Relaxed structures: Fm-3m K2Te(111) on P-6m2 GaSe(0001)

3 cells of K2Te(111) on 7 of GaSe(0001), with [1-21] along [5-4-10]; the film is strained by −0.1% and −0.1% in the plane and +0.2% along its normal. The learned potential PET-MAD placed the film on the substrate, for up to three pairs of terminations. DFT then relaxed up to 6 Å on each side of the interface, with the rest of the substrate held and the rest of the film rigid, and the same atoms of each slab alone.

The strained slab of Fm-3m K2Te(111) alone (24 K and 12 Te atoms), relaxed in r2SCAN+rVV10:
36
Lattice="-1.8799 9.7683 0 -7.5196 -6.5122 0 0 0 30.24" pbc="T T F"
K -5.673 -1.074 6.948
K -0.032 0.008 6.948
K -3.787 4.349 6.962
Te -5.046 -4.337 8.036
Te -3.162 1.088 8.049
Te -1.284 6.522 8.046
K -2.538 -2.169 9.254
K -6.291 2.176 9.252
K -0.652 3.263 9.256
K -5.034 -4.326 11.576
K -3.154 1.1 11.576
K -1.274 6.527 11.576
Te -2.527 -2.156 12.751
Te -6.287 2.186 12.751
Te -0.647 3.271 12.751
K -5.66 -1.07 13.927
K -0.021 0.015 13.927
K -3.78 4.357 13.927
K -2.527 -2.156 16.279
K -6.287 2.186 16.279
K -0.647 3.271 16.279
Te -5.66 -1.07 17.455
Te -0.021 0.015 17.455
Te -3.78 4.357 17.455
K -5.034 -4.326 18.631
K -3.154 1.1 18.631
K -1.274 6.527 18.631
K -5.67 -1.077 20.968
K -0.03 0.008 20.968
K -3.79 4.35 20.968
Te -5.034 -4.327 22.182
Te -3.154 1.1 22.182
Te -1.274 6.527 22.182
K -2.53 -2.155 23.292
K -6.289 2.187 23.292
K -0.65 3.272 23.292

The interface (56 Ga, 24 K, 56 Se and 12 Te atoms), relaxed in r2SCAN+rVV10:
148
Lattice="-1.8799 9.7683 0 -7.5196 -6.5122 0 0 0 61.44" pbc="T T F"
Se -7.521 -2.168 6.57
Se -3.761 -2.167 6.57
Se -5.641 1.089 6.57
Se -1.881 1.089 6.57
Se -7.521 4.345 6.57
Se -3.761 4.345 6.57
Se -1.881 7.601 6.57
Ga -5.642 -3.253 7.732
Ga -7.522 0.003 7.732
Ga -3.762 0.003 7.732
Ga -0.002 0.003 7.732
Ga -5.642 3.259 7.732
Ga -1.882 3.259 7.732
Ga -3.762 6.515 7.732
Ga -5.639 -3.256 10.173
Ga -7.519 0 10.173
Ga -3.759 0 10.173
Ga -9.399 3.256 10.173
Ga -5.639 3.256 10.173
Ga -1.879 3.256 10.173
Ga -3.759 6.512 10.173
Se -7.52 -2.171 11.334
Se -3.76 -2.171 11.334
Se -5.64 1.085 11.334
Se -1.88 1.085 11.334
Se -7.52 4.341 11.334
Se -3.76 4.341 11.334
Se -1.88 7.597 11.334
Se -5.64 -3.256 14.601
Se -7.52 0 14.601
Se -3.76 0 14.601
Se 0 0 14.601
Se -5.64 3.256 14.601
Se -1.88 3.256 14.601
Se -3.76 6.512 14.601
Ga -7.52 -4.341 15.758
Ga -5.64 -1.085 15.758
Ga -1.88 -1.085 15.758
Ga -7.52 2.171 15.758
Ga -3.76 2.171 15.758
Ga -5.64 5.427 15.758
Ga -1.88 5.427 15.758
Ga -7.52 -4.341 18.189
Ga -5.64 -1.085 18.189
Ga -1.88 -1.085 18.189
Ga -7.52 2.171 18.189
Ga -3.76 2.171 18.189
Ga -5.64 5.427 18.189
Ga -1.88 5.427 18.189
Se -5.64 -3.256 19.347
Se -7.52 0 19.347
Se -3.76 0 19.347
Se 0 0 19.347
Se -5.64 3.256 19.347
Se -1.88 3.256 19.347
Se -3.76 6.512 19.347
Se -7.52 -2.171 22.614
Se -3.76 -2.171 22.614
Se -5.64 1.085 22.614
Se -1.88 1.085 22.614
Se -7.52 4.341 22.614
Se -3.76 4.341 22.614
Se -1.88 7.597 22.614
Ga -5.64 -3.256 23.772
Ga -7.52 0 23.772
Ga -3.76 0 23.772
Ga 0 0 23.772
Ga -5.64 3.256 23.772
Ga -1.88 3.256 23.772
Ga -3.76 6.512 23.772
Ga -5.64 -3.256 26.204
Ga -7.52 0 26.204
Ga -3.76 0 26.204
Ga 0 0 26.204
Ga -5.64 3.256 26.204
Ga -1.88 3.256 26.204
Ga -3.76 6.512 26.204
Se -7.52 -2.171 27.362
Se -3.76 -2.171 27.362
Se -5.64 1.085 27.362
Se -1.88 1.085 27.362
Se -7.52 4.341 27.362
Se -3.76 4.341 27.362
Se -1.88 7.597 27.362
Se -5.64 -3.256 30.629
Se -7.52 0 30.629
Se -3.76 0 30.629
Se 0 0 30.629
Se -5.64 3.256 30.629
Se -1.88 3.256 30.629
Se -3.76 6.512 30.629
Ga -7.52 -4.341 31.776
Ga -5.639 -1.087 31.792
Ga -1.881 -1.08 31.781
Ga -7.522 2.171 31.792
Ga -3.759 2.173 31.791
Ga -5.644 5.424 31.781
Ga -1.875 5.426 31.781
Ga -7.52 -4.342 34.195
Ga -5.643 -1.087 34.231
Ga -1.873 -1.055 34.212
Ga -7.522 2.174 34.232
Ga -3.755 2.171 34.23
Ga -5.667 5.417 34.213
Ga -1.857 5.407 34.213
Se -3.759 6.512 35.313
Se -7.52 -6.502 35.389
Se -5.647 -3.261 35.386
Se -7.519 0 35.394
Se -3.759 0 35.391
Se -5.639 3.255 35.391
Se -1.871 3.252 35.388
K -7.492 -4.309 38.397
K -5.611 1.117 38.392
K -3.73 6.546 38.638
Te -4.997 -2.13 39.541
Te -8.729 2.212 39.542
Te -3.105 3.273 39.542
K -8.098 -1.058 40.748
K -2.481 0.051 40.748
K -6.251 4.363 40.747
K -4.98 -2.138 43.081
K -8.74 2.204 43.081
K -3.1 3.289 43.081
Te -8.113 -1.052 44.257
Te -2.473 0.033 44.257
Te -6.233 4.375 44.257
K -7.486 -4.308 45.433
K -5.607 1.118 45.433
K -3.727 6.545 45.433
K -8.113 -1.052 47.784
K -2.473 0.033 47.784
K -6.233 4.375 47.784
Te -7.486 -4.308 48.96
Te -5.607 1.118 48.96
Te -3.727 6.545 48.96
K -4.98 -2.138 50.136
K -8.74 2.204 50.136
K -3.1 3.289 50.136
K -7.496 -4.315 52.473
K -5.616 1.111 52.473
K -3.736 6.538 52.473
Te -4.981 -2.138 53.687
Te -8.74 2.203 53.687
Te -3.101 3.289 53.687
K -8.116 -1.052 54.798
K -2.476 0.034 54.798
K -6.236 4.375 54.798
